Relaxed structures: amorphous Ge32Ga16Se52

A learned potential made each cell by melting and quenching, and DFT then relaxed it at 0 K.

A cell of the glass, with its volume free (16 Ga, 32 Ge and 52 Se atoms), relaxed in r2SCAN+rVV10:
100
Lattice="13.7244 0 0 0 13.7244 0 0 0 13.7244" pbc="T T T"
Ga 1.273 7.58 0.147
Ga 12.03 9.802 0.06
Se 8.46 2.527 0.222
Ge 5.894 12.494 0.344
Ga 0.311 1.539 0.637
Se 13.361 3.96 0.602
Ge 12.111 13.636 0.732
Se 3.544 12.386 0.95
Se 9.888 9.576 1.27
Se 13.392 11.455 1.284
Ga 3.193 1.02 1.448
Se 9.943 5.521 1.383
Ge 9.87 12.218 1.45
Se 5.116 2.404 1.834
Ge 11.256 3.349 1.91
Ge 7.947 4.268 1.864
Ge 5.758 5.674 1.921
Ge 7.525 12.862 2.145
Se 3.507 9.001 2.155
Ga 5.779 9.547 2.265
Se 0.7 7.11 2.544
Se 7.249 7.633 2.662
Ge 0.776 4.476 2.823
Se 1.373 1.267 2.902
Ga 6.936 1.245 3.163
Ge 11.055 6.499 3.546
Se 6.288 11.442 3.606
Ga 12.853 11.387 3.7
Se 8.389 3.001 3.847
Ga 2.739 7.455 3.826
Se 12.257 4.27 4.075
Se 11.573 13.37 4.129
Ge 4.566 5.786 4.315
Se 1.562 11.569 4.326
Se 12.277 9.292 4.74
Ge 7.798 7.612 5.088
Ge 13.052 1.224 5.278
Se 3.879 3.583 5.307
Se 9.353 5.865 5.263
Se 6.059 0.671 5.398
Ge 2.009 9.349 5.491
Se 4.359 10.002 5.927
Ge 8.297 13.038 5.949
Ge 8.211 9.946 6.102
Ge 0.849 13.062 6.081
Ge 6.433 3.044 6.175
Se 0.956 5.778 6.151
Se 5.907 6.538 6.239
Ge 10.748 9.527 6.6
Se 9.274 1.58 6.781
Se 2.998 13.696 6.974
Ge 2.547 4.342 7.179
Ge 4.942 12.014 7.409
Ge 11.594 1.268 7.549
Ga 4.979 8.432 7.729
Ge 13.635 11.617 7.82
Se 11.481 3.833 7.879
Ga 0.004 7.155 7.934
Se 11.363 7.552 7.882
Se 1.155 9.429 7.901
Se 11.273 11.546 7.901
Se 1.151 2.545 7.996
Se 7.315 8.99 8.279
Se 8.028 12.48 8.492
Se 5.779 2.041 8.653
Ga 8.011 1.104 8.832
Ge 2.994 7.521 8.937
Se 3.735 5.089 9.136
Se 8 5.457 9.142
Ge 2.426 0.647 9.318
Ga 13.33 3.799 9.471
Se 4.325 11.154 9.629
Ga 9.899 3.981 9.701
Ga 6.016 4.173 9.716
Se 0.404 12.973 9.743
Ge 6.736 10.812 10.039
Ge 11.59 0.66 10.112
Se 0.312 5.997 10.053
Se 9.252 1.892 10.701
Ge 11.91 7.491 11.022
Se 9.297 8.623 11.169
Se 12.886 2.328 11.275
Se 5.657 7.606 11.252
Ge 3.237 7.671 11.443
Ge 8.538 6.35 11.5
Se 12.208 10.615 11.538
Se 10.709 5.211 11.621
Se 5.684 0.178 12.044
Se 5.394 4.13 12.064
Ge 11.494 12.799 12.108
Ge 3.114 13.299 12.164
Se 2.109 9.45 12.542
Se 9.087 12.416 12.689
Se 2.564 5.864 12.865
Se 2.432 1.883 13.006
Ge 6.521 6.174 13.018
Ga 8.587 10.013 13.021
Ga 6.215 2.209 13.342
Se 6.159 10.11 13.517
Se 12.537 7.454 13.576

A cell of the glass, with its volume free (16 Ga, 32 Ge and 52 Se atoms), relaxed in r2SCAN+rVV10:
100
Lattice="13.8287 0 0 0 13.8287 0 0 0 13.8287" pbc="T T T"
Se 5.695 4.773 0.3
Se 5.404 8.874 0.297
Ge 3.581 0.425 0.63
Se 9.13 10.08 0.623
Ge 7.805 7.928 0.726
Ga 7.7 3.643 0.808
Se 13.106 8.973 0.85
Ge 13.671 1.123 1.022
Se 11.403 1.824 1.108
Ge 6.02 0.667 1.452
Ge 0.076 12.499 1.816
Ga 0.494 4.828 1.857
Se 6.207 12.083 1.939
Se 2.545 6.228 1.978
Se 1.297 2.602 2.236
Ga 4.628 4.94 2.41
Ge 8.372 11.185 2.534
Se 2.064 11.731 2.797
Se 8.358 3.276 3.086
Se 12.562 5.867 3.123
Se 9.901 12.894 3.131
Ge 13.528 8.079 3.154
Ge 11.965 11.633 3.327
Se 6.091 6.628 3.441
Se 11.361 9.236 3.716
Ge 6.536 1.493 3.827
Se 4.421 2.977 3.785
Se 7.729 9.586 4.137
Ge 1.718 6.946 4.288
Se 3.335 8.907 4.64
Ge 7.346 4.863 4.666
Ge 2.159 13.301 4.78
Se 12.422 1.37 4.856
Se 4.633 13.152 4.948
Ge 11.144 3.666 5.151
Se 9.186 6.128 5.461
Ga 4.964 7.315 5.488
Se 12.761 11.935 5.546
Ge 1.907 4.586 5.917
Ge 5.661 3.431 6.011
Ga 11.923 9.754 6.119
Se 9.411 2.39 6.405
Ga 7.758 10.195 6.446
Ge 10.833 0.092 6.454
Se 2.039 2.031 6.613
Se 13.669 8.103 6.569
Ga 1.941 9.336 6.625
Se 4.159 5.394 6.752
Se 1.649 11.707 6.891
Ga 13.448 2.017 6.979
Se 6.257 8.362 7.27
Se 7.446 12.519 7.265
Ga 5.142 13.388 7.265
Se 12.574 4.217 7.446
Ga 8.052 6.679 7.508
Ge 9.909 9.687 7.513
Ge 0.911 5.262 8.169
Se 12.545 0.323 8.416
Se 7.118 4.607 8.45
Ge 3.399 12.115 8.452
Se 5.27 1.616 8.569
Ga 9.335 3.407 8.598
Se 2.839 8.219 8.594
Se 9.799 7.667 8.732
Ga 2.893 1.888 8.868
Ge 0.36 7.687 9.321
Se 10.284 11.358 9.25
Se 8.963 1.175 9.829
Ge 10.885 4.968 9.793
Se 13.794 10.586 9.773
Ge 7.981 12.545 9.751
Se 1.98 3.778 10.002
Ge 3.372 10.18 9.952
Se 2.234 13.615 9.973
Se 5.629 9.956 10.523
Ge 11.284 0.665 10.69
Ge 6.67 4.528 10.939
Se 11.96 3.062 11.036
Se 4.77 5.994 10.954
Ga 11.741 10.257 10.991
Ge 4.544 13.467 11.188
Ge 6.605 1.819 11.304
Ge 8.881 5.564 11.474
Se 11.53 7.924 11.468
Ge 1.467 10.179 11.604
Se 1.716 7.791 11.932
Ga 5.789 7.918 11.882
Se 8.226 7.883 11.984
Se 4.169 1.843 12.394
Se 0.586 0.962 12.607
Ge 1.913 3.114 12.593
Se 11.788 11.858 12.756
Ga 13.369 7.44 12.854
Se 3.784 12.072 13.185
Ga 11.483 3.571 13.333
Ge 6.226 11.154 13.302
Se 13.519 5.042 13.375
Ge 0.019 11.09 13.589
Se 7.808 1.389 13.707
Se 9.57 5.014 13.789

A cell of the glass, with its volume free (16 Ga, 32 Ge and 52 Se atoms), relaxed in r2SCAN+rVV10:
100
Lattice="13.7301 0 0 0 13.7301 0 0 0 13.7301" pbc="T T T"
Se 8.151 9.657 0.043
Se 1.489 8.467 0.141
Se 5.005 7.729 0.194
Se 9.407 5.978 0.415
Ge 11.816 4.419 0.49
Se 7.063 2.598 0.575
Ge 4.868 5.156 0.627
Se 4.746 11.695 0.603
Ga 3.12 13.542 0.605
Se 0.57 2.813 0.848
Ge 7.368 12.11 0.981
Se 1.123 12.286 1.171
Ge 12.482 0.088 1.317
Ga 13.316 8.28 1.486
Ga 6.785 8.397 1.639
Ga 3.087 7.812 1.696
Ge 9.978 9.426 1.743
Se 10.532 11.904 1.929
Se 3.729 1.621 2.14
Se 10.113 1.634 2.061
Se 12.767 6.054 2.336
Ga 0.997 4.587 2.441
Ge 6.066 0.618 2.478
Ge 8.36 3.584 2.47
Se 3.211 5.551 2.663
Ga 4.66 11.098 2.959
Se 7.189 6.527 3.151
Se 6.834 10.15 3.338
Ge 9.706 7.069 3.551
Se 3.352 9.215 3.665
Se 12.88 9.394 3.711
Ge 1.325 12.395 3.668
Ga 11.751 11.613 3.999
Ge 2.904 0.529 4.187
Ge 8.98 0.663 4.159
Se 6.974 2.197 4.205
Se 13.053 13.609 4.174
Se 0.283 3.518 4.505
Se 4.983 12.974 4.524
Ge 1.292 10.081 4.989
Ge 6.615 8.187 5.116
Se 9.044 8.719 5.349
Se 10.508 5.344 5.388
Se 10.624 1.952 5.482
Ge 8.187 12.185 5.543
Ge 2.342 2.637 5.56
Ge 13.564 5.868 5.721
Se 2.257 6.673 5.832
Ge 3.914 4.764 6.02
Se 10.58 11.659 6.154
Ge 8.835 3.674 6.259
Se 6.639 5.818 6.908
Se 3.744 10.516 6.957
Ga 10.539 0.194 7.164
Ge 9.91 7.111 7.152
Se 12.053 8.403 7.168
Se 0.951 1.587 7.273
Se 13.694 11.741 7.375
Se 8.16 13.621 7.517
Ge 5.494 0.953 8.023
Ge 2.198 11.82 8.196
Se 13.45 5.344 8.253
Ge 5.351 7.492 8.346
Se 7.057 9.455 8.29
Ge 2.939 0.463 8.537
Ge 1.978 6.727 8.456
Se 3.414 4.537 8.561
Ga 1.208 3.527 8.692
Se 9.543 3.971 8.692
Se 11.817 0.94 9.02
Ga 7.242 4.758 8.979
Ga 5.069 10.74 8.985
Ga 11.756 9.088 9.413
Ge 12.77 12.524 9.523
Se 10.678 11.292 9.736
Se 5.34 12.96 9.845
Ge 8.716 1.811 9.894
Se 6.255 2.695 9.866
Se 9.975 7.562 10.355
Ge 1.866 10.725 10.388
Se 6.413 6.484 10.522
Ge 1.756 0.49 10.739
Ge 7.677 8.716 10.687
Se 0.079 8.983 10.719
Se 3.917 9.605 10.835
Se 0.545 2.649 10.891
Ga 1.149 6.515 11.1
Ge 0.421 12.315 11.701
Se 9.632 3.129 11.926
Se 12.612 5.519 12.138
Se 3.53 1.129 12.349
Se 3.361 5.086 12.404
Ge 10.313 11.845 12.424
Ga 10.851 7.079 12.547
Se 8.011 13.153 12.47
Se 11.515 0.272 12.62
Ga 2.101 3.135 12.747
Ge 7.744 4.579 12.738
Ga 9.248 1.28 13.465
Se 11.659 9.107 13.664

A cell of the glass, with its volume free (16 Ga, 32 Ge and 52 Se atoms), relaxed in r2SCAN+rVV10:
100
Lattice="13.7864 0 0 0 13.7864 0 0 0 13.7864" pbc="T T T"
Se 5.713 13.734 0.042
Ge 12.031 7.677 0.526
Se 6.491 6.079 0.609
Ge 4.8 9.316 0.641
Se 12.678 10.058 0.597
Ge 2.364 7.202 0.826
Ge 1.539 2.687 0.9
Ga 4.972 4.13 0.879
Se 7.102 10.234 0.948
Se 10.038 4.612 1.067
Ge 0.136 6.107 1.092
Ge 10.331 10.507 1.395
Se 10.758 0.243 1.463
Se 9.928 8.051 1.539
Ga 5.994 12.171 1.815
Se 6.605 2.593 1.928
Ga 7.817 4.707 2.105
Se 3.673 11.212 2.185
Se 3.959 4.973 2.984
Ge 1.124 8.337 2.964
Se 0.39 12.469 3.044
Ge 13.244 10.291 3.224
Se 5.608 8.308 3.308
Ga 12.229 0.056 3.383
Ge 1.877 3.537 3.531
Se 13.741 6.248 3.476
Se 7.256 12.938 3.696
Se 12.73 2.447 3.821
Ga 10.859 10.694 3.869
Ga 5.242 3.046 3.962
Se 3.42 1.475 4.171
Ge 4.047 9.89 4.162
Se 7.831 5.766 4.301
Se 9.134 2.258 4.517
Ge 10.799 4.064 4.565
Se 9.453 8.961 4.837
Se 10.648 12.838 5.02
Ge 5.419 6.562 5.104
Se 2.333 8.513 5.059
Ge 7.204 10.092 5.053
Ge 7.328 3.594 5.284
Ge 5.81 13.66 5.488
Se 4.46 11.371 6.034
Ga 13.531 2.808 6.152
Se 12.27 7.521 6.188
Se 1.743 4.138 6.284
Se 0.556 0.565 6.547
Se 0.023 11.053 6.599
Se 6.664 8.112 6.69
Ge 2.857 1.933 6.786
Se 11.466 3.706 7.128
Ga 10.357 8.644 7.068
Ga 11.809 12.188 7.1
Se 7.877 13.651 7.195
Ge 7.916 11.215 7.325
Se 7.549 4.102 7.57
Ge 0.194 8.848 7.67
Ga 4.926 9.515 7.718
Ge 5.418 2.914 7.947
Ga 12.004 5.91 7.985
Se 10.167 10.78 8.282
Se 3.676 6.3 8.435
Se 11.672 0.483 8.547
Ge 2.822 8.62 8.663
Se 9.83 6.955 8.794
Ga 0.416 0.43 8.989
Ge 6.456 0.837 8.958
Se 6.743 10.159 9.248
Se 0.166 5.68 9.339
Se 4.569 13.219 9.34
Ge 5.945 6.299 9.564
Se 1.568 2.257 9.953
Se 12.8 9.489 9.955
Se 5.274 3.864 10.258
Se 1.131 12.395 10.26
Ge 10.398 0.471 10.632
Ga 10.695 8.428 10.585
Ge 3.082 5.08 10.845
Ga 5.743 11.716 10.824
Ga 13.67 7.413 10.9
Ge 7.933 0.935 10.953
Ge 3.417 8.757 11.077
Se 8.804 4.424 11.322
Ge 2.519 0.377 11.365
Se 8.837 9.401 11.697
Se 4.746 6.886 11.844
Se 11.593 2.223 11.892
Se 11.33 12.364 11.873
Se 11.624 6.697 12.093
Ge 6.984 2.965 12.161
Se 4.021 10.752 12.279
Ge 7.31 12.786 12.314
Se 1.431 8.433 12.514
Ge 9.257 11.362 13.047
Se 3.438 3.255 13.11
Ge 8.796 6.279 13.135
Ge 9.478 2.753 13.217
Ga 12.298 0.383 13.439
Se 0.892 0.484 13.637
Se 13.488 4.07 13.784

A cell of the glass, with its volume free (16 Ga, 32 Ge and 52 Se atoms), relaxed in r2SCAN+rVV10:
100
Lattice="13.7924 0 0 0 13.7924 0 0 0 13.7924" pbc="T T T"
Ge 2.036 4.404 0.27
Se 9.815 5.348 0.322
Se 5.107 0.067 0.526
Se 12.674 10.565 0.645
Ge 9.77 7.675 0.822
Se 2.816 9.912 0.856
Se 12.357 0.672 1.088
Se 9.059 11.994 1.091
Ga 0.933 0.037 1.26
Ge 7.651 0.423 1.65
Se 1.847 2.311 1.625
Ge 3.651 5.696 1.609
Se 5.498 3.92 1.699
Ge 11.956 8.468 1.678
Ga 11.362 12.348 1.748
Ga 4.215 1.847 1.847
Se 5.844 7.467 2.038
Ge 0.029 6.922 2.32
Ga 0.811 10.446 2.411
Ga 10.065 4.744 2.615
Ge 8.068 8.119 2.6
Ga 4.54 9.4 2.564
Se 9.647 2.391 2.896
Se 5.912 11.302 3.126
Se 1.555 12.624 3.151
Se 12.295 5.325 3.603
Se 2.624 5.082 3.808
Se 11.33 9.164 3.923
Se 8.678 6.216 4.066
Ge 7.758 10.083 4.101
Se 11.503 12.537 4.114
Se 4.697 1.555 4.224
Ge 5.066 4.135 4.241
Ge 0.239 8.802 4.232
Se 3.116 9.201 4.554
Ga 10.943 6.979 4.801
Se 7.815 13.606 4.823
Ge 9.401 11.794 4.912
Ge 9.246 1.727 5.178
Ga 3.068 6.887 5.389
Se 0.715 2.196 5.514
Ga 2.939 1.186 5.82
Se 7.54 3.34 5.941
Se 7.016 8.711 5.911
Ge 4.336 10.997 6.097
Ge 13.344 13.762 6.305
Se 2.59 12.743 6.595
Se 4.918 6.226 6.696
Se 1.047 6.693 6.662
Se 13.634 10.462 6.738
Ge 11.025 1.152 6.817
Se 11.514 3.584 7.132
Se 11.067 7.203 7.142
Se 9.805 11.277 7.23
Ga 11.521 9.541 7.42
Ge 7.98 5.534 7.575
Se 3.895 2.431 7.729
Ga 6.334 2.328 7.78
Ga 13.743 2.738 7.814
Ge 1.064 8.72 7.847
Ge 6.853 9.737 8.138
Se 3.217 9.824 8.126
Se 7.203 0.134 8.239
Ge 4.867 7.996 8.382
Se 13.46 0.58 8.793
Ge 9.836 0.108 8.886
Ge 9.981 4.379 8.917
Se 1.269 4.277 9.025
Ge 2.614 0.561 9.078
Se 6.352 4.366 9.205
Se 8.129 7.72 9.457
Se 3.599 6.625 9.884
Se 11.87 9.522 9.913
Ge 0.182 8.126 10.077
Se 9.802 2.3 10.241
Ga 10.319 7.817 10.532
Ge 6.689 0.125 10.616
Se 4.392 13.199 10.673
Ge 1.75 2.573 10.795
Se 11.235 5.581 10.758
Ge 13.785 5.691 10.929
Ge 7.755 4.766 11.227
Se 7.773 11.966 11.349
Se 11.524 12.701 11.481
Ge 7.679 2.263 11.607
Se 1.343 9.505 11.633
Ga 7.189 8.18 11.718
Se 5.327 9.601 11.788
Se 13.431 2.672 11.982
Ge 4.172 7.508 11.996
Se 3.258 4.091 12.057
Ga 13.044 0.39 12.507
Ge 3.359 0.812 12.535
Se 9.349 8.939 12.595
Se 6.243 6.159 12.68
Ga 9.502 12.979 12.66
Se 1.386 12.924 12.846
Ge 2.084 7.924 13.336
Se 9.013 1.469 13.451
Ge 0.235 6.121 13.686

A cell of the glass, with its volume free (16 Ga, 32 Ge and 52 Se atoms), relaxed in r2SCAN+rVV10:
100
Lattice="13.8276 0 0 0 13.8276 0 0 0 13.8276" pbc="T T T"
Se 13.762 2.746 0.065
Se 3.836 3.3 0.111
Ge 11.141 11.957 0.055
Se 9.068 1.33 0.279
Ge 10.525 4.465 0.495
Se 3.576 7.042 0.513
Ga 4.495 12.251 0.53
Se 6.816 8.357 0.702
Ge 10.297 8.743 0.948
Ge 6.875 0.863 1.11
Ge 12.358 10.073 1.124
Ge 5.926 3.123 1.393
Ge 8.365 10.371 1.605
Ge 10.363 13.68 1.623
Ga 7.714 6.386 1.663
Se 0.238 13.482 1.824
Ge 12.478 3.397 1.944
Se 10.085 6.555 2.094
Se 6.05 11.176 2.136
Ge 4.874 8.179 2.3
Se 0.583 6.553 2.39
Se 3.728 13.488 2.477
Ge 12.31 0.99 2.668
Se 1.683 10.047 2.787
Ge 13.284 11.365 3.125
Se 9.163 12.368 3.184
Ge 6.564 13.359 3.313
Ge 0.341 4.406 3.448
Se 2.593 3.542 3.555
Se 6.309 6.069 3.671
Se 8.219 2.612 3.905
Ge 5.86 3.496 3.959
Ga 2.65 11.933 4.03
Ge 0.999 8.075 4.168
Se 11.214 9.256 4.372
Se 7.611 9.616 4.83
Se 12.431 0.065 5.052
Ge 1.072 13.548 5.112
Ge 2.225 1.881 5.215
Ga 7.44 7.361 5.515
Se 13.215 4.531 5.611
Se 2.816 7.662 5.625
Ge 13.001 8.436 5.75
Se 4.044 11.128 5.933
Ge 9.658 10.042 6.04
Se 4.337 1.222 6.098
Ge 8.068 2.038 6.214
Se 9.525 6.273 6.202
Se 0.112 10.511 6.485
Se 7.358 13.645 6.666
Ge 0.921 3.146 6.848
Ge 2.311 9.643 6.939
Ga 11.872 1.07 7.242
Se 6.54 3.56 7.201
Se 10.09 2.73 7.274
Ga 9.148 12.152 7.267
Ga 3.564 13.136 7.377
Se 1.231 13.32 7.491
Se 6.356 7.189 7.714
Ge 9.992 8.241 7.685
Se 2.466 4.803 7.844
Ga 8.019 5.28 7.93
Ga 12.311 7.559 7.993
Se 13.478 2.184 8.595
Se 12.198 5.209 8.583
Se 10.882 13.172 8.645
Se 7.747 10.916 9.024
Ge 8.046 8.465 9.15
Ge 5.235 10.241 9.167
Ga 0.654 5.479 9.342
Ge 9.391 1.419 9.54
Ge 2.415 9.276 9.481
Se 0.378 7.844 9.635
Se 4.481 12.624 9.624
Se 0.873 11.174 9.955
Se 4.911 2.298 10.144
Ga 3.426 4.095 10.07
Se 8.649 5.197 10.216
Ga 10.933 4.559 10.643
Se 11.025 9.417 10.622
Se 4.58 6.092 10.778
Se 11.169 2.236 11.007
Se 1.158 3.912 11.06
Ga 2.554 12.373 11.245
Ge 7.363 7.675 11.475
Se 5.727 9.73 11.589
Ga 12.952 10.518 11.616
Ge 3.478 8.651 12.074
Se 12.359 12.795 12.103
Se 1.887 0.573 12.175
Ga 4.053 1.51 12.195
Ge 9.448 9.015 12.365
Se 11.764 5.833 12.563
Se 5.806 13.712 12.93
Ga 4.827 5.408 13.055
Se 8.796 11.328 13.133
Ge 0.41 5.069 13.231
Se 2.835 10.958 13.25
Se 13.706 9.008 13.31
Se 7.141 4.737 13.776
